Relaxed structures from a DFT study of the As vacancy at the antiphase boundary on (110) in GaAs (F-43m); after sliding sideways from the ideal structure

They can include metastable forms, forms that only their symmetry keeps from distorting, and reference structures, such as a clean host or a free molecule. Many lattices were held, and may come from another functional. Learned potentials proposed many of the starting structures, and made any amorphous part.

A periodic cell with the fault and a point defect at one site (107 As and 108 Ga atoms, charge +1), relaxed in r2SCAN:
215
Lattice="0 11.3437 0 -12.0318 0 0 0 0 36.1827" pbc="T T T"
Ga -6.018 3.007 0.948
Ga -10.063 3.043 0.973
Ga -1.972 3.043 0.973
As -8.026 4.415 0.952
As -4.009 4.415 0.952
Ga -10.053 8.644 0.989
Ga -1.982 8.644 0.989
Ga -6.018 8.674 0.963
As -8.04 10.071 0.962
As -3.995 10.071 0.962
As -0.002 10.092 0.967
As -0.002 4.48 1.222
Ga -8.005 0.149 2.945
Ga -4.025 0.149 2.944
Ga -8.033 5.857 2.918
Ga -3.997 5.857 2.918
Ga 0.001 0.128 2.984
As -10.041 1.575 2.965
As -6.015 1.583 2.964
As -1.99 1.575 2.965
As -10.06 7.221 3.019
As -1.97 7.221 3.019
As -6.015 7.252 2.976
Ga -12.03 5.751 3.507
As -7.988 4.474 4.95
Ga -2.271 2.849 4.999
Ga -9.757 2.85 4.999
Ga -6.013 2.986 4.972
As -4.037 4.474 4.95
Ga -9.986 8.687 4.969
Ga -6.013 8.688 4.969
Ga -2.04 8.687 4.969
As -12.029 10.063 4.958
As -8.006 10.112 4.951
As -4.02 10.112 4.951
Ga -12.027 5.539 6.458
As -10.054 7.12 6.872
As -1.97 7.119 6.871
As -6.012 7.179 6.935
Ga -7.994 0.028 7.044
Ga -4.03 0.028 7.044
As -10.034 1.472 6.979
As -6.012 1.505 6.956
As -1.989 1.472 6.98
Ga -12.027 11.338 7.039
Ga -8.022 5.733 7.069
Ga -4.002 5.733 7.07
Ga -12.028 4.231 8.654
Ga -8.009 4.22 8.943
Ga -4.015 4.22 8.943
Ga -12.028 9.863 8.946
Ga -8.04 9.859 8.932
Ga -3.984 9.859 8.932
As -10.032 2.785 9.028
As -1.991 2.785 9.028
As -10.043 8.385 8.987
As -6.012 8.436 9.031
As -1.98 8.385 8.987
As -6.012 2.762 9.054
As -12.028 5.478 10.856
Ga -10.032 1.244 11.005
Ga -6.013 1.221 11.005
Ga -1.993 1.244 11.004
As -8.018 5.505 11.03
As -4.006 5.505 11.03
Ga -10.037 6.9 10.98
Ga -6.012 6.914 11.014
Ga -1.988 6.901 10.98
As -12.028 11.166 11.023
As -8.032 11.165 11.012
As -3.993 11.165 11.012
Ga -12.03 4.104 12.933
As -10.026 2.684 12.992
As -6.014 2.668 12.999
As -2.001 2.684 12.992
Ga -8.015 4.094 13.032
Ga -4.013 4.094 13.032
As -10.03 8.339 12.983
As -1.996 8.339 12.984
As -6.013 8.357 13.003
Ga -12.029 9.762 13.033
Ga -8.028 9.763 13.026
Ga -3.999 9.763 13.026
Ga -10.03 1.261 15.016
Ga -6.015 1.251 15.02
Ga -1.999 1.261 15.017
As -8.019 5.511 15.027
As -4.011 5.511 15.027
As 0.001 5.503 14.967
Ga -10.029 6.924 15.007
Ga -6.015 6.931 15.022
Ga -2.001 6.924 15.007
As -8.026 11.183 15.021
As -4.004 11.184 15.021
As 0.001 11.183 15.026
As -10.028 2.676 17.025
As -6.017 2.671 17.028
As -2.005 2.677 17.025
Ga -8.021 4.092 17.033
Ga -4.013 4.092 17.033
Ga -0.001 4.095 16.997
As -10.029 8.341 17.021
As -6.017 8.35 17.029
As -2.004 8.341 17.021
Ga -8.027 9.764 17.028
Ga -4.007 9.764 17.028
Ga -0.001 9.762 17.032
Ga -10.031 1.257 19.045
Ga -6.019 1.253 19.045
Ga -2.007 1.257 19.045
As -8.024 5.511 19.032
As -4.015 5.511 19.032
As -0.003 5.508 19.011
Ga -10.031 6.926 19.042
Ga -6.019 6.93 19.046
Ga -2.007 6.926 19.042
As -8.027 11.182 19.029
As -4.011 11.182 19.028
As -0.003 11.181 19.031
Ga -8.025 4.093 21.036
Ga -4.016 4.093 21.036
Ga -0.005 4.095 21.026
Ga -8.028 9.765 21.035
Ga -4.014 9.765 21.034
Ga -0.005 9.764 21.035
As -10.032 2.677 21.059
As -6.021 2.673 21.06
As -2.01 2.677 21.059
As -10.032 8.345 21.058
As -6.021 8.349 21.06
As -2.009 8.345 21.058
As -8.027 5.497 23.041
As -4.017 5.497 23.041
As -0.006 5.494 23.041
As -8.029 11.169 23.041
As -4.015 11.168 23.04
As -0.006 11.168 23.041
Ga -10.034 1.238 23.066
Ga -6.022 1.234 23.066
Ga -2.01 1.238 23.066
Ga -10.034 6.908 23.066
Ga -6.022 6.909 23.066
Ga -2.011 6.907 23.066
As -10.033 2.759 25.039
As -6.022 2.756 25.037
As -2.012 2.759 25.039
As -10.034 8.428 25.04
As -6.022 8.432 25.037
As -2.011 8.428 25.039
Ga -8.027 4.215 25.143
Ga -4.018 4.214 25.143
Ga -0.006 4.215 25.15
Ga -8.029 9.886 25.143
Ga -4.015 9.887 25.143
Ga -0.006 9.885 25.143
Ga -8.03 0.045 27.038
Ga -4.014 0.046 27.038
Ga -0.006 0.045 27.037
Ga -8.026 5.717 27.037
Ga -4.017 5.717 27.037
As -10.034 1.503 27.147
As -6.022 1.499 27.144
As -2.009 1.504 27.147
Ga -0.006 5.713 27.054
As -10.032 7.171 27.148
As -6.022 7.175 27.144
As -2.011 7.171 27.147
Ga -10.034 3.025 29.119
Ga -6.022 3.021 29.112
Ga -2.009 3.025 29.119
As -8.026 4.434 29.14
As -4.017 4.434 29.14
Ga -10.035 8.691 29.117
Ga -6.021 8.697 29.113
Ga -2.008 8.691 29.117
As -8.03 10.105 29.142
As -4.013 10.105 29.142
As -0.006 10.106 29.141
As -0.006 4.438 29.171
Ga -8.032 0.165 31.145
Ga -4.011 0.165 31.145
Ga -0.006 0.166 31.142
As -10.035 1.587 31.127
As -6.022 1.577 31.118
As -2.008 1.587 31.127
Ga -8.025 5.837 31.142
Ga -4.018 5.836 31.142
As -10.033 7.251 31.128
As -6.022 7.258 31.12
As -2.01 7.251 31.128
Ga -0.006 5.834 31.193
Ga -10.038 3.007 33.14
Ga -6.021 2.996 33.127
Ga -2.003 3.007 33.14
As -8.026 4.416 33.145
As -4.016 4.415 33.145
Ga -10.038 8.668 33.138
Ga -6.021 8.681 33.129
Ga -2.004 8.668 33.138
As -0.005 10.092 33.15
As -0.005 4.429 33.231
As -8.035 10.091 33.152
As -4.008 10.091 33.152
Ga -8.038 0.165 35.148
Ga -4.001 0.166 35.148
Ga -0.004 0.17 35.142
As -6.02 1.57 35.145
Ga -8.025 5.838 35.135
Ga -4.014 5.839 35.135
As -6.02 7.257 35.14
As -10.039 1.596 35.164
As -2 1.597 35.164
As -10.036 7.247 35.162
As -2.003 7.247 35.162
Ga -0.004 5.825 35.283

A periodic cell with the fault and a point defect at one site (107 As and 108 Ga atoms, charge +1), relaxed in r2SCAN:
215
Lattice="0 11.3437 0 -12.0318 0 0 0 0 36.1827" pbc="T T T"
Ga -1.934 3.006 0.935
As -3.947 4.419 0.943
Ga -2.021 8.627 0.947
As -12.016 10.052 0.896
As -4.009 10.071 0.935
Ga -5.947 3.01 0.95
As -11.844 4.232 1.027
As -7.997 4.351 0.964
Ga -9.979 8.656 0.954
Ga -6.037 8.686 0.966
As -8.036 10.14 0.959
Ga -9.794 2.638 1.222
Ga -8.361 0.541 2.722
Ga -4.091 0.136 2.928
As -6.085 1.586 2.943
Ga -12.001 5.799 2.898
Ga -8.022 5.832 2.901
Ga -4.011 5.836 2.935
Ga -0.335 11.279 2.921
As -2.068 1.605 2.969
As -10.023 7.249 2.972
As -1.986 7.225 2.969
As -6.027 7.26 2.971
As -8.13 10.304 4.774
As -4.024 4.441 4.945
As -0.042 4.44 4.942
As -7.98 4.454 4.937
Ga -9.998 8.73 4.942
Ga -6.124 8.799 4.897
As -4.048 10.111 4.941
Ga -6.001 2.988 4.955
Ga -2.038 3.003 5.006
Ga -2.051 8.676 4.959
As -0.012 10.101 4.983
Ga -10.02 3.251 5.314
As -6.04 1.505 6.939
As -10.038 7.209 6.921
As -2.037 7.185 6.941
As -6.064 7.251 6.891
Ga -8.024 0.017 6.99
As -10.042 1.474 6.993
As -2.049 1.509 6.964
Ga -4.069 5.755 7.029
Ga -4.048 0.039 7.051
Ga -0.056 0.064 7.075
Ga -8.03 5.755 7.068
Ga -0.014 5.751 7.067
Ga -4.055 4.254 8.937
Ga -8.039 9.895 8.921
Ga -4.035 9.894 8.947
As -6.039 2.769 9.039
As -2.042 2.796 9.047
Ga -8.034 4.236 8.95
Ga -0.026 4.24 8.955
As -10.042 8.44 9.041
As -6.041 8.439 9.037
As -2.027 8.44 9.047
Ga -0.017 9.888 8.955
As -10.049 2.789 9.07
Ga -10.044 1.244 11.036
Ga -6.034 1.251 11.018
Ga -2.031 1.261 11.02
As -8.041 5.511 11.045
As -4.033 5.513 11.041
As -0.019 5.514 11.049
Ga -10.045 6.922 11.022
Ga -6.037 6.922 11.018
Ga -2.027 6.921 11.023
As -8.039 11.183 11.018
As -4.029 11.183 11.036
As -0.024 11.189 11.037
As -10.042 2.688 13.024
As -6.031 2.685 13.016
As -2.022 2.687 13.021
Ga -4.027 4.103 13.047
As -10.042 8.364 13.013
As -6.031 8.362 13.011
As -2.021 8.361 13.017
Ga -8.036 9.779 13.034
Ga -4.025 9.779 13.046
Ga -0.018 9.78 13.046
Ga -8.035 4.102 13.051
Ga -0.016 4.103 13.052
Ga -10.037 1.261 15.04
Ga -6.027 1.262 15.034
Ga -2.017 1.263 15.038
As -8.033 5.52 15.043
As -4.023 5.52 15.041
As -0.011 5.52 15.045
Ga -10.038 6.938 15.032
Ga -6.027 6.937 15.031
Ga -2.017 6.936 15.035
As -8.032 11.189 15.035
As -4.022 11.19 15.044
As -0.012 11.19 15.044
As -10.033 2.679 17.045
As -6.023 2.679 17.041
As -2.012 2.679 17.044
Ga -8.028 4.096 17.046
Ga -4.018 4.097 17.044
Ga -0.007 4.096 17.047
As -10.033 8.35 17.042
As -2.012 8.349 17.044
As -6.023 8.35 17.041
Ga -8.028 9.767 17.04
Ga -4.017 9.767 17.046
Ga -0.007 9.767 17.046
As -8.023 5.511 19.044
As -4.013 5.511 19.042
As -0.002 5.511 19.045
As -8.023 11.183 19.039
As -4.013 11.183 19.043
As -0.002 11.183 19.043
Ga -10.028 1.255 19.058
Ga -6.018 1.256 19.055
Ga -2.007 1.256 19.057
Ga -10.028 6.927 19.056
Ga -6.018 6.928 19.054
Ga -2.007 6.927 19.058
Ga -12.028 4.088 21.044
Ga -8.018 4.088 21.043
Ga -4.008 4.089 21.041
Ga -12.028 9.76 21.043
Ga -8.018 9.761 21.038
Ga -4.008 9.761 21.042
As -10.023 2.672 21.071
As -6.013 2.672 21.068
As -2.002 2.672 21.07
As -10.023 8.344 21.068
As -6.013 8.344 21.067
As -2.002 8.344 21.07
As -12.023 5.489 23.048
As -8.014 5.489 23.046
As -4.003 5.49 23.044
As -12.023 11.161 23.046
As -8.013 11.161 23.042
As -4.003 11.161 23.046
Ga -10.018 1.228 23.072
Ga -6.008 1.227 23.068
Ga -1.997 1.227 23.069
Ga -10.018 6.899 23.069
Ga -6.009 6.899 23.068
Ga -1.997 6.899 23.07
As -10.013 2.747 25.043
As -6.002 2.746 25.037
As -1.993 2.747 25.038
As -10.013 8.418 25.039
As -6.002 8.417 25.037
As -1.991 8.417 25.04
Ga -12.019 4.2 25.145
Ga -8.007 4.201 25.143
Ga -3.997 4.203 25.141
Ga -12.018 9.872 25.142
Ga -8.007 9.873 25.138
Ga -3.997 9.872 25.143
Ga -12.014 0.03 27.032
Ga -8.004 0.03 27.027
Ga -3.993 0.029 27.034
Ga -12.014 5.699 27.039
Ga -8.003 5.7 27.035
Ga -3.993 5.702 27.033
As -10.009 1.484 27.146
As -5.998 1.483 27.139
As -1.988 1.483 27.14
As -10.009 7.155 27.141
As -5.999 7.156 27.14
As -1.987 7.155 27.144
Ga -10.004 3 29.119
Ga -5.991 2.998 29.107
Ga -1.984 3 29.107
As -12.01 4.409 29.14
As -7.998 4.408 29.134
As -3.987 4.411 29.13
Ga -10.006 8.677 29.105
Ga -5.995 8.675 29.105
Ga -1.981 8.675 29.11
As -12.01 10.088 29.132
As -8 10.085 29.123
As -3.988 10.083 29.133
Ga -12.006 0.146 31.133
Ga -7.995 0.141 31.122
Ga -3.981 0.13 31.14
As -9.999 1.559 31.13
As -5.986 1.553 31.111
As -1.983 1.559 31.113
Ga -12.004 5.812 31.141
Ga -7.996 5.813 31.131
Ga -3.984 5.812 31.129
As -10.002 7.228 31.106
As -5.988 7.226 31.104
As -1.977 7.227 31.113
Ga -9.995 2.983 33.146
Ga -5.987 2.973 33.12
Ga -1.984 2.986 33.118
As -12.002 4.388 33.149
As -7.991 4.393 33.135
As -3.99 4.405 33.136
Ga -9.998 8.64 33.116
Ga -5.988 8.631 33.118
Ga -1.957 8.627 33.134
As -7.986 10.046 33.105
As -3.973 10.042 33.144
As -11.999 10.063 33.133
Ga -8.002 0.114 35.086
Ga -3.997 0.149 35.114
Ga -12.001 0.175 35.098
As -6 1.562 35.134
As -1.987 1.565 35.13
Ga -8.011 5.789 35.14
Ga -3.987 5.832 35.129
As -10 7.223 35.143
As -9.98 1.551 35.169
Ga -11.946 5.725 35.198
As -6.012 7.235 35.154
As -1.936 7.182 35.152

A periodic cell with the fault and a point defect at one site (107 As and 108 Ga atoms, charge +1), relaxed in r2SCAN:
215
Lattice="0 11.3437 0 -12.0318 0 0 0 0 36.1827" pbc="T T T"
Ga -1.684 3.36 0.746
Ga -9.695 2.774 0.943
Ga -5.937 2.974 0.945
As -7.96 4.444 0.945
As -3.947 4.426 0.919
Ga -10.051 8.64 0.913
Ga -6.014 8.672 0.948
Ga -2.009 8.671 0.918
As -8.037 10.063 0.94
As -4.004 10.098 0.941
As -0.003 10.083 0.944
As -1.913 1.755 2.8
Ga -7.977 0.144 2.93
Ga -0.031 0.19 2.915
Ga -3.916 0.255 2.875
Ga -4.02 5.807 2.93
As -10.016 1.566 3.003
As -5.982 1.586 2.964
Ga -7.989 5.824 2.978
As -9.98 7.274 2.969
As -5.999 7.264 2.968
As -2.045 7.285 2.966
Ga -0.002 6.048 3.242
Ga -2.008 2.996 4.922
As -3.988 4.439 4.949
As -12.018 10.14 4.932
As -3.966 10.181 4.901
Ga -9.964 3.033 4.993
Ga -5.98 3.016 4.977
As -12.012 4.389 4.968
As -7.977 4.441 4.973
Ga -10.008 8.734 4.991
Ga -5.966 8.733 4.952
Ga -1.994 8.737 4.993
As -7.99 10.125 4.951
As -10.008 1.508 6.945
As -5.992 1.51 6.945
As -1.987 1.51 6.92
As -10.003 7.196 6.94
As -5.981 7.212 6.927
As -1.99 7.193 6.937
Ga -3.986 0.052 7.043
Ga -3.994 5.731 7.048
Ga -12.019 0.055 7.051
Ga -7.996 0.059 7.06
Ga -12.011 5.747 7.058
Ga -7.985 5.752 7.06
Ga -12.014 4.218 8.943
Ga -7.994 4.239 8.947
Ga -3.994 4.233 8.943
Ga -12.014 9.9 8.945
Ga -8.001 9.898 8.948
Ga -3.991 9.899 8.94
As -10.001 2.779 9.04
As -5.996 2.774 9.045
As -1.99 2.773 9.025
As -5.994 8.446 9.045
As -1.986 8.443 9.047
As -10.008 8.446 9.05
Ga -6.001 1.25 11.019
Ga -10.01 1.252 11.018
Ga -1.99 1.252 11.01
As -12.017 5.51 11.032
As -8.005 5.51 11.045
As -3.995 5.508 11.04
Ga -10.011 6.919 11.021
Ga -5.999 6.92 11.019
Ga -1.991 6.919 11.02
As -12.016 11.185 11.036
As -8.007 11.183 11.039
As -3.994 11.184 11.033
As -10.016 2.686 13.016
As -6.006 2.684 13.017
As -1.995 2.685 13.011
Ga -12.022 4.1 13.043
Ga -8.01 4.101 13.049
Ga -4.001 4.101 13.047
As -10.017 8.358 13.016
As -6.005 8.359 13.014
As -1.994 8.358 13.015
Ga -12.021 9.777 13.044
Ga -8.012 9.774 13.046
Ga -4 9.776 13.042
Ga -10.021 1.261 15.034
Ga -6.01 1.26 15.034
Ga -1.999 1.262 15.03
As -12.027 5.517 15.039
As -8.016 5.517 15.043
As -4.005 5.517 15.042
Ga -10.021 6.934 15.034
Ga -6.01 6.934 15.032
Ga -2 6.934 15.033
As -12.026 11.188 15.042
As -8.016 11.188 15.043
As -4.004 11.188 15.04
As -10.026 2.676 17.043
As -6.016 2.676 17.043
As -2.005 2.677 17.04
Ga -8.021 4.094 17.045
Ga -4.01 4.094 17.044
Ga 0 4.094 17.043
As -10.027 8.347 17.044
As -6.016 8.349 17.042
As -2.005 8.347 17.043
Ga -8.022 9.765 17.045
Ga -4.009 9.765 17.043
Ga 0 9.765 17.044
As -8.026 5.509 19.044
As -4.016 5.509 19.043
As -0.005 5.508 19.045
As -8.027 11.181 19.044
As -4.015 11.182 19.042
As -0.005 11.181 19.043
Ga -10.032 1.254 19.056
Ga -6.021 1.254 19.055
Ga -2.01 1.254 19.053
Ga -10.032 6.925 19.057
Ga -6.021 6.926 19.054
Ga -2.01 6.925 19.056
Ga -8.031 4.087 21.042
Ga -4.021 4.087 21.041
Ga -0.01 4.087 21.046
Ga -8.032 9.759 21.043
Ga -4.02 9.759 21.04
Ga -0.011 9.758 21.042
As -10.037 2.671 21.07
As -6.026 2.67 21.07
As -2.015 2.671 21.067
As -10.037 8.342 21.071
As -6.026 8.343 21.068
As -2.015 8.341 21.07
As -8.035 5.489 23.046
As -4.026 5.489 23.045
As -8.037 11.159 23.049
As -4.025 11.159 23.045
As -0.015 11.158 23.046
Ga -10.042 1.225 23.069
Ga -6.03 1.224 23.069
Ga -2.02 1.226 23.066
As -0.015 5.489 23.054
Ga -10.041 6.898 23.072
Ga -6.03 6.899 23.067
Ga -2.02 6.898 23.071
As -10.046 2.745 25.039
As -6.036 2.744 25.04
As -2.025 2.747 25.033
As -10.046 8.414 25.046
As -6.036 8.418 25.038
As -2.024 8.415 25.043
Ga -8.041 4.199 25.141
Ga -4.031 4.2 25.141
Ga -8.042 9.871 25.145
Ga -4.03 9.872 25.142
Ga -0.019 9.871 25.143
Ga -0.019 4.199 25.152
Ga -8.046 0.028 27.037
Ga -4.032 0.03 27.032
Ga -0.022 0.031 27.032
Ga -8.043 5.697 27.034
Ga -4.037 5.697 27.034
As -10.049 1.487 27.143
As -6.039 1.481 27.143
As -2.028 1.486 27.135
Ga -0.023 5.695 27.054
As -6.04 7.154 27.139
As -2.029 7.15 27.145
As -10.049 7.15 27.15
Ga -10.052 3.006 29.109
Ga -6.044 2.991 29.114
Ga -2.033 3.003 29.097
As -8.043 4.413 29.138
As -4.041 4.409 29.136
Ga -10.054 8.671 29.117
Ga -6.042 8.673 29.102
Ga -2.03 8.673 29.106
As -8.05 10.081 29.138
As -4.038 10.08 29.128
As -0.024 10.081 29.13
As -0.027 4.412 29.163
Ga -8.068 0.122 31.149
Ga -4.038 0.126 31.133
Ga -0.028 0.134 31.129
As -6.052 1.538 31.12
As -2.039 1.542 31.083
As -10.059 1.558 31.111
Ga -8.042 5.823 31.133
Ga -4.04 5.813 31.135
As -10.056 7.226 31.128
As -6.038 7.243 31.112
As -2.034 7.231 31.114
Ga -0.03 5.82 31.174
Ga -10.057 3.013 33.092
Ga -6.028 2.989 33.104
Ga -2.022 2.956 33.077
As -8.039 4.402 33.132
As -4.025 4.4 33.135
Ga -2.014 8.626 33.132
Ga -6.04 8.671 33.119
As -0.026 10.061 33.143
As -0.044 4.391 33.19
Ga -10.11 8.567 33.188
As -8.089 10.024 33.153
As -4.014 10.071 33.153
Ga -8.004 0.126 35.12
Ga -0.045 0.148 35.127
Ga -3.993 0.179 35.135
As -10.042 1.549 35.087
As -6.016 1.57 35.119
As -1.99 1.63 35.137
Ga -8.09 5.843 35.108
Ga -4.077 5.848 35.121
As -6.077 7.256 35.126
As -10.208 7.073 35.214
As -2.027 7.189 35.153
Ga -0.227 5.477 35.426

A periodic cell with the fault and a point defect at one site (107 As and 108 Ga atoms, charge +1), relaxed in r2SCAN:
215
Lattice="0 11.3437 0 -12.0318 0 0 0 0 36.1827" pbc="T T T"
As -4.012 4.412 0.949
As -0.001 4.412 0.949
As -8.023 10.084 0.949
As -0.001 10.084 0.947
Ga -10.028 2.995 0.959
Ga -6.017 2.995 0.962
Ga -2.007 2.995 0.96
As -8.022 4.411 0.953
Ga -10.028 8.667 0.96
Ga -6.018 8.667 0.962
Ga -2.006 8.668 0.959
As -4.012 10.083 0.95
Ga -8.027 0.153 2.947
Ga -4.016 0.153 2.948
Ga -0.005 0.154 2.945
Ga -4.015 5.826 2.946
Ga -0.005 5.827 2.946
As -10.031 1.571 2.975
As -6.021 1.57 2.976
As -2.01 1.57 2.975
Ga -8.027 5.825 2.951
As -10.031 7.243 2.976
As -6.021 7.242 2.977
As -2.01 7.243 2.974
As -0.008 10.089 4.95
Ga -10.035 3.011 4.971
Ga -6.024 3.007 4.974
Ga -2.015 3.008 4.971
As -8.029 4.419 4.959
As -4.019 4.418 4.95
As -0.009 4.418 4.951
Ga -10.035 8.678 4.974
Ga -6.025 8.677 4.976
Ga -2.014 8.68 4.973
As -8.03 10.089 4.952
As -4.02 10.088 4.954
As -10.039 1.483 6.943
As -6.028 1.484 6.947
As -2.019 1.482 6.942
As -10.039 7.152 6.948
As -2.018 7.154 6.944
Ga -8.033 0.029 7.044
Ga -4.024 0.027 7.048
Ga -0.012 0.029 7.042
Ga -4.022 5.697 7.046
Ga -0.014 5.697 7.046
As -6.029 7.152 6.95
Ga -8.034 5.699 7.057
Ga -4.025 4.195 8.938
Ga -0.023 4.191 8.938
Ga -8.035 9.866 8.932
Ga -4.03 9.866 8.939
Ga -0.014 9.863 8.928
As -10.041 2.745 9.045
Ga -8.03 4.198 8.956
As -2.021 8.413 9.047
As -6.028 2.738 9.054
As -2.025 2.729 9.052
As -10.04 8.41 9.051
As -6.033 8.411 9.054
Ga -10.042 1.2 10.984
Ga -6.029 1.222 11.018
Ga -2.035 1.198 11.007
As -4.03 5.487 11.038
As -0.015 5.483 11.039
Ga -10.036 6.89 11.015
Ga -6.038 6.895 11.022
Ga -2.024 6.892 11.007
As -8.032 11.146 11.042
As -0.018 11.141 11.039
As -8.037 5.476 11.068
As -4.043 11.128 11.056
As -10.04 2.697 12.986
As -6.034 2.668 13.021
As -2.046 2.664 12.995
Ga -4.041 4.099 13.042
Ga -0.052 4.069 13.026
As -10.035 8.309 13.039
As -2.031 8.331 13.018
Ga -8.031 9.724 13.026
Ga -0.011 9.726 13.028
Ga -8.02 4.109 13.099
As -6.055 8.276 13.07
Ga -4.055 9.73 13.068
Ga -10.02 1.024 14.714
Ga -6.001 1.286 15.048
Ga -2.036 1.269 15
As -0.008 5.52 15.012
Ga -2.045 6.949 15.047
As -4.042 5.508 15.052
Ga -6.111 6.836 15.106
Ga -9.992 6.898 15.066
As -7.979 11.153 15.056
As -4.024 11.171 15.053
As -0.042 11.165 15.053
As -8.114 5.329 15.219
As -2.068 2.645 17.048
As -10.021 8.35 17.049
As -6.078 2.665 17.073
Ga -4.088 4.12 17.06
Ga -0.346 4.326 17.065
As -6.022 8.337 17.053
As -1.985 8.371 17.053
Ga -12.003 9.797 17.095
Ga -8.017 9.764 17.089
Ga -4.009 9.762 17.059
Ga -8.343 3.726 17.265
Ga -9.797 1.611 18.782
As -11.847 0.021 18.967
As -8.035 5.462 19.035
As -7.996 11.246 19.026
Ga -5.947 1.244 19.066
Ga -1.935 1.248 19.083
As -12.015 5.544 19.094
As -4.008 5.524 19.057
Ga -9.978 6.944 19.062
Ga -6.033 6.912 19.052
Ga -2.02 6.969 19.07
As -3.947 11.179 19.052
As -9.981 2.704 21.02
As -6.013 8.363 21.048
Ga -8.011 9.809 21.034
Ga -3.988 9.764 21.045
Ga -11.947 9.872 20.978
As -6 2.692 21.068
As -1.988 2.689 21.073
Ga -12.002 4.079 21.074
Ga -8.002 4.14 21.086
Ga -3.998 4.104 21.059
As -10.001 8.375 21.059
As -1.937 8.414 21.05
Ga -9.997 1.253 23.036
As -12 5.519 23.044
As -3.975 5.538 23.033
As -12.003 11.195 23.029
As -7.994 11.19 23.042
As -3.991 11.175 23.042
Ga -1.987 1.246 23.073
Ga -5.988 1.257 23.069
As -7.989 5.535 23.073
Ga -9.999 6.936 23.075
Ga -5.989 6.943 23.072
Ga -1.959 6.947 23.055
As -10.003 2.778 25.014
As -5.99 2.778 25.032
As -1.986 2.774 25.031
As -10.005 8.45 25.039
As -5.991 8.452 25.04
As -1.98 8.45 25.031
Ga -12.01 4.227 25.143
Ga -3.985 4.241 25.136
Ga -12.008 9.905 25.135
Ga -7.998 9.903 25.145
Ga -3.986 9.903 25.149
Ga -7.998 4.228 25.157
Ga -12.014 0.063 27.027
Ga -8.001 0.063 27.033
Ga -3.99 0.06 27.039
Ga -12.013 5.727 27.036
Ga -8.002 5.727 27.046
Ga -3.991 5.731 27.035
As -10.007 1.516 27.121
As -5.994 1.516 27.136
As -1.987 1.516 27.137
As -10.008 7.182 27.138
As -5.997 7.183 27.138
As -1.984 7.185 27.133
Ga -10.012 3.03 29.102
Ga -6.001 3.031 29.11
Ga -1.991 3.032 29.11
As -12.017 4.44 29.13
As -8.007 4.44 29.137
As -3.996 4.442 29.129
Ga -10.012 8.704 29.108
Ga -6.002 8.703 29.108
Ga -1.99 8.703 29.106
As -12.017 10.114 29.122
As -8.007 10.114 29.126
As -3.996 10.112 29.13
Ga -12.022 0.17 31.13
Ga -8.011 0.169 31.133
Ga -4.001 0.169 31.136
As -10.017 1.586 31.101
As -6.006 1.586 31.106
As -1.996 1.586 31.105
Ga -12.021 5.843 31.134
Ga -8.012 5.842 31.14
Ga -4.001 5.843 31.134
As -10.016 7.26 31.106
As -6.007 7.259 31.107
As -1.995 7.259 31.104
Ga -10.021 3.003 33.118
Ga -6.01 3.003 33.122
Ga -1.999 3.003 33.12
As -12.026 4.42 33.131
As -8.015 4.419 33.135
As -4.005 4.42 33.131
Ga -10.021 8.676 33.121
Ga -6.01 8.675 33.122
Ga -1.999 8.675 33.119
As -12.026 10.092 33.129
As -8.015 10.092 33.131
As -4.005 10.091 33.133
Ga -12.03 0.164 35.129
Ga -8.019 0.164 35.131
Ga -4.008 0.163 35.132
As -10.024 1.581 35.13
As -6.013 1.581 35.133
As -2.003 1.581 35.131
Ga -12.029 5.835 35.131
Ga -8.019 5.835 35.135
Ga -4.008 5.835 35.131
As -10.024 7.252 35.132
As -6.014 7.252 35.133
As -2.003 7.253 35.131
